Relaxed structures: Ni5ZnAl2

In Ni5ZnAl2, every Ni atom was replaced by Cu, Pt or Au. Each began in the structure of Ni5ZnAl2, and the atoms and the lattice relaxed within its symmetry.

Cu5ZnAl2 (Cmmm), relaxed in PBEsol:
{"group": "Cmmm", "cell": {"a": 6.378, "b": 7.819, "c": 3.941}, "sites": [["Al", "4j", 0, 0.2293, 0.5], ["Cu", "2a", 0, 0, 0], ["Cu", "4e", 0.25, 0.25, 0], ["Cu", "4h", 0.2276, 0.5, 0.5], ["Zn", "2b", 0, 0.5, 0]]}

Au5ZnAl2 (Cmmm), unstable to distortion according to a learned potential, relaxed in PBEsol:
{"group": "Cmmm", "cell": {"a": 6.965, "b": 8.536, "c": 4.324}, "sites": [["Al", "4j", 0, 0.2194, 0.5], ["Au", "2a", 0, 0, 0], ["Au", "4e", 0.25, 0.25, 0], ["Au", "4h", 0.2088, 0.5, 0.5], ["Zn", "2b", 0, 0.5, 0]]}

Cu5ZnAl2 (Cmmm), held on the lattice of Ni5ZnAl2, relaxed in r2SCAN:
{"group": "Cmmm", "cell": {"a": 6.679, "b": 7.346, "c": 3.673}, "sites": [["Al", "4j", 0, 0.2379, 0.5], ["Cu", "2a", 0, 0, 0], ["Cu", "4e", 0.25, 0.25, 0], ["Cu", "4h", 0.2418, 0.5, 0.5], ["Zn", "2b", 0, 0.5, 0]]}

Cu5ZnAl2 (Cmmm), held on the lattice of Ni5ZnAl2, relaxed in PBEsol:
{"group": "Cmmm", "cell": {"a": 6.703, "b": 7.32, "c": 3.656}, "sites": [["Al", "4j", 0, 0.2379, 0.5], ["Cu", "2a", 0, 0, 0], ["Cu", "4e", 0.25, 0.25, 0], ["Cu", "4h", 0.2422, 0.5, 0.5], ["Zn", "2b", 0, 0.5, 0]]}
